Relaxed structures: Pmmn RuB2(110) on Ibam SiS2(110)

4 cells of RuB2(110) on 3 of SiS2(110), with [1-1-2] along [1-13]; the film is strained by +2.6% and +0.9% in the plane and −0.9% along its normal. The learned potential PET-MAD placed the film on the substrate, for up to three pairs of terminations. DFT then relaxed up to 6 Å on each side of the interface, with the rest of the substrate held and the rest of the film rigid, and the same atoms of each slab alone.

The interface (80 B, 40 Ru, 48 S and 24 Si atoms), relaxed in r2SCAN+rVV10:
192
Lattice="-8.2868 -5.5059 0 8.2868 -5.5059 0 0 0 43.2" pbc="T T F"
S -0.003 -8.382 6.574
S -2.765 -2.876 6.574
S 2.76 -2.876 6.574
S -2.766 -6.486 7.806
S 2.758 -6.486 7.806
S -0.004 -0.981 7.806
Si -4.148 -8.07 8.169
Si -1.383 -8.069 8.168
Si 1.377 -8.07 8.169
Si 4.142 -8.069 8.168
Si -1.386 -2.564 8.169
Si 1.38 -2.564 8.168
S -5.526 -4.154 8.508
S -0.002 -4.154 8.508
S 5.523 -4.154 8.508
S -0.003 -7.75 9.761
S -2.766 -2.244 9.761
S 2.759 -2.244 9.761
S -2.762 -5.739 11.446
S 2.762 -5.739 11.446
S 0 -0.233 11.446
S -5.524 -3.794 12.59
S 0 -3.793 12.59
S 5.524 -3.793 12.59
Si -6.906 -5.358 13.024
Si -4.143 -5.358 13.024
Si -1.381 -5.358 13.024
Si 1.381 -5.358 13.024
Si 4.143 -5.358 13.024
Si 6.906 -5.358 13.024
S -5.524 -6.922 13.459
S 0 -6.922 13.459
S 5.524 -6.922 13.459
S 0 -10.482 14.602
S -2.762 -4.976 14.602
S 2.762 -4.976 14.602
S -2.762 -8.566 16.256
S 2.762 -8.566 16.256
S 0 -3.06 16.256
S -5.524 -6.621 17.4
S 0 -6.621 17.4
S 5.524 -6.621 17.4
Si -4.143 -8.185 17.835
Si -1.381 -8.185 17.835
Si 1.381 -8.185 17.835
Si 4.143 -8.185 17.835
Si -1.381 -2.679 17.835
Si 1.381 -2.679 17.835
S 0 -9.749 18.269
S -2.762 -4.243 18.269
S 2.762 -4.243 18.269
S -2.76 -7.805 19.415
S 2.761 -7.802 19.416
S -0.001 -2.298 19.412
S -5.418 -5.914 20.931
S 5.469 -5.863 21.042
S 0.076 -5.739 21.22
S 0.05 -9.459 21.981
S -2.796 -3.851 22.256
Si -6.884 -5.534 22.43
S 2.873 -3.853 22.395
Si 6.983 -5.506 22.494
Si -4.134 -5.48 22.586
Si 4.216 -5.471 22.727
Si -1.411 -5.394 22.713
Si 1.494 -5.418 22.785
S 0.04 -1.592 22.903
S -2.732 -7.014 23.064
S 2.827 -7.019 23.183
S -5.615 -5.072 24.066
S 5.74 -5.018 24.166
S 0.011 -4.904 24.274
B -0.099 -4.748 26.236
B -3.074 -7.45 26.435
B -3.001 -3.592 26.367
B -0.122 -10.176 26.472
B 5.25 -7.461 26.487
B 1.102 -7.427 26.487
B -4.218 -4.715 26.533
B 3.975 -4.681 26.527
B 1.045 -1.969 26.461
Ru -0.919 -8.272 26.837
Ru 3.223 -8.289 26.837
Ru -2.25 -5.57 26.817
Ru -6.379 -5.52 26.769
Ru 1.965 -5.548 26.835
Ru 6.051 -5.486 26.758
Ru -0.924 -2.757 26.826
Ru 3.176 -2.788 26.835
B 1.037 -3.591 27.048
B 1.088 -9.047 27.085
B -4.257 -6.324 27.137
B -0.107 -6.269 27.103
B 4.058 -6.318 27.12
B 5.217 -3.528 27.116
B -0.117 -0.796 27.05
B -0.085 -8.673 28.714
B -7.21 -5.922 28.688
B -3.077 -5.91 28.713
B 1.051 -5.922 28.695
B 5.213 -5.927 28.699
B -4.249 -3.171 28.72
B -0.098 -3.182 28.69
B 4.046 -3.17 28.717
Ru -2.223 -9.455 29.183
Ru 1.916 -9.458 29.193
Ru -5.087 -6.698 29.203
Ru -0.952 -6.687 29.198
Ru 3.198 -6.681 29.184
Ru -2.218 -3.962 29.235
Ru 1.907 -3.943 29.196
Ru -0.933 -1.162 29.171
B -0.072 -10.24 29.628
B -3.088 -7.482 29.628
B 1.049 -7.48 29.627
B 5.196 -7.5 29.601
B -4.222 -4.728 29.618
B -0.086 -4.723 29.618
B 4.064 -4.73 29.626
B 1.041 -1.974 29.616
B 1.055 -9.887 31.117
B -4.232 -7.134 31.116
B -0.089 -7.134 31.116
B 4.054 -7.134 31.116
B -3.088 -4.381 31.117
B 1.055 -4.381 31.117
B 5.199 -4.381 31.117
B -0.089 -1.628 31.116
Ru -2.235 -7.923 31.577
Ru 1.909 -7.923 31.577
Ru -5.085 -5.168 31.579
Ru -0.942 -5.168 31.579
Ru 3.202 -5.168 31.579
Ru 7.345 -5.168 31.579
Ru -2.235 -2.417 31.577
Ru 1.909 -2.417 31.577
B -0.089 -8.707 32.04
B -7.232 -5.957 32.038
B -3.089 -5.957 32.038
B 1.055 -5.957 32.038
B 5.198 -5.957 32.038
B -4.233 -3.201 32.04
B -0.089 -3.201 32.04
B 4.054 -3.201 32.04
B -3.092 -8.365 33.52
B 1.051 -8.365 33.52
B -4.226 -5.611 33.52
B -0.082 -5.611 33.52
B 4.061 -5.611 33.52
B -3.092 -2.859 33.52
B 1.051 -2.859 33.52
B -0.082 -0.105 33.52
Ru -0.941 -9.152 33.95
Ru -6.376 -6.398 33.948
Ru -2.233 -6.398 33.948
Ru 1.91 -6.398 33.948
Ru 6.054 -6.398 33.948
Ru -5.084 -3.646 33.95
Ru -0.941 -3.646 33.95
Ru 3.203 -3.646 33.95
B 1.059 -9.926 34.443
B -4.232 -7.173 34.446
B -0.089 -7.173 34.446
B 4.054 -7.173 34.446
B -3.085 -4.42 34.443
B 1.059 -4.42 34.443
B 5.202 -4.42 34.443
B -0.089 -1.667 34.446
B -0.112 -9.56 36.089
B -3.054 -6.808 36.096
B 1.089 -6.808 36.096
B 5.233 -6.808 36.096
B -4.256 -4.055 36.089
B -0.112 -4.055 36.089
B 4.031 -4.055 36.089
B 1.089 -1.302 36.096
Ru -5.083 -7.583 36.33
Ru -0.94 -7.583 36.33
Ru 3.203 -7.583 36.33
Ru -6.372 -4.831 36.325
Ru -2.228 -4.831 36.325
Ru 1.915 -4.831 36.325
Ru 6.059 -4.831 36.325
Ru -0.94 -2.077 36.33
B -3.053 -8.436 36.682
B 1.09 -8.436 36.682
B -4.265 -5.682 36.678
B -0.121 -5.682 36.678
B 4.022 -5.682 36.678
B -3.053 -2.93 36.682
B 1.09 -2.93 36.682
B -0.121 -0.176 36.678

The strained slab of Pmmn RuB2(110) alone (80 B and 40 Ru atoms), relaxed in r2SCAN+rVV10:
120
Lattice="-8.2868 -5.5059 0 8.2868 -5.5059 0 0 0 24" pbc="T T F"
B -0.145 -10.208 6.88
B -3.085 -7.476 6.894
B 1.071 -7.481 6.901
B 5.203 -7.482 6.881
B -4.296 -4.713 6.908
B -0.129 -4.713 6.884
B 4.021 -4.718 6.874
B 1.064 -2.003 6.86
B -0.149 -0.855 6.913
Ru -6.413 -5.552 7.243
Ru -2.251 -5.548 7.24
Ru 1.902 -5.546 7.249
Ru 6.015 -5.548 7.216
Ru -0.957 -2.821 7.229
Ru -0.972 -8.29 7.269
Ru 3.169 -8.299 7.254
Ru 3.198 -2.814 7.263
B 1.048 -9.091 7.522
B -4.284 -6.334 7.468
B -0.126 -6.327 7.472
B 4.021 -6.332 7.475
B -3.079 -3.568 7.483
B 1.071 -3.571 7.533
B 5.213 -3.582 7.504
B -0.103 -8.696 9.137
B 5.21 -5.95 9.118
B -7.219 -5.944 9.137
B -3.09 -5.947 9.126
B 1.054 -5.946 9.129
B -4.244 -3.189 9.128
B -0.109 -3.174 9.121
B 4.043 -3.193 9.137
Ru -2.233 -9.471 9.615
Ru 1.907 -9.467 9.612
Ru -5.095 -6.708 9.613
Ru -0.952 -6.704 9.618
Ru 3.192 -6.71 9.616
Ru -2.237 -3.961 9.612
Ru 1.904 -3.964 9.618
Ru -0.965 -1.218 9.656
B -0.09 -10.275 10.032
B -3.105 -7.505 10.049
B 5.184 -7.499 10.043
B 4.059 -4.755 10.05
B -4.229 -4.749 10.047
B -0.09 -4.746 10.047
B 1.038 -1.998 10.033
B 1.037 -7.501 10.052
B 1.049 -9.907 11.541
B -4.238 -7.154 11.54
B -0.095 -7.154 11.54
B 4.048 -7.154 11.54
B -3.094 -4.401 11.541
B 1.049 -4.401 11.541
B 5.193 -4.401 11.541
B -0.095 -1.648 11.54
Ru -2.241 -7.943 12.001
Ru 1.902 -7.943 12.001
Ru -5.091 -5.188 12.003
Ru -0.948 -5.188 12.003
Ru 3.196 -5.188 12.003
Ru 7.339 -5.188 12.003
Ru -2.241 -2.437 12.001
Ru 1.903 -2.437 12.001
B -0.095 -8.727 12.464
B -7.238 -5.977 12.462
B -3.095 -5.977 12.462
B 1.049 -5.977 12.462
B 5.192 -5.977 12.462
B -4.239 -3.221 12.464
B -0.095 -3.221 12.464
B 4.048 -3.221 12.464
B -3.098 -8.385 13.944
B 1.045 -8.385 13.944
B -4.232 -5.631 13.944
B -0.088 -5.631 13.944
B 4.055 -5.631 13.944
B -3.098 -2.879 13.944
B 1.045 -2.879 13.944
B -0.088 -0.125 13.944
Ru -0.947 -9.171 14.374
Ru -6.382 -6.418 14.372
Ru -2.239 -6.418 14.372
Ru 1.905 -6.418 14.372
Ru 6.048 -6.418 14.372
Ru -5.09 -3.666 14.374
Ru -0.947 -3.666 14.374
Ru 3.196 -3.666 14.374
B 1.053 -9.946 14.867
B -4.239 -7.193 14.87
B -0.095 -7.193 14.87
B 4.048 -7.193 14.87
B -3.091 -4.44 14.867
B 1.053 -4.44 14.867
B 5.196 -4.44 14.867
B -0.095 -1.687 14.87
B -0.118 -9.581 16.513
B -3.06 -6.828 16.52
B 1.084 -6.828 16.52
B 5.227 -6.828 16.52
B -4.262 -4.075 16.513
B -0.118 -4.075 16.513
B 4.025 -4.075 16.513
B 1.083 -1.322 16.52
Ru -6.378 -4.851 16.749
Ru -2.234 -4.851 16.749
Ru 1.909 -4.851 16.749
Ru 6.053 -4.851 16.749
Ru -5.089 -7.603 16.753
Ru -0.946 -7.603 16.753
Ru 3.197 -7.603 16.753
Ru -0.946 -2.097 16.753
B -3.059 -8.456 17.106
B 1.084 -8.456 17.106
B -4.271 -5.702 17.102
B -0.127 -5.702 17.102
B 4.016 -5.702 17.102
B -3.059 -2.95 17.106
B 1.084 -2.95 17.106
B -0.127 -0.196 17.102
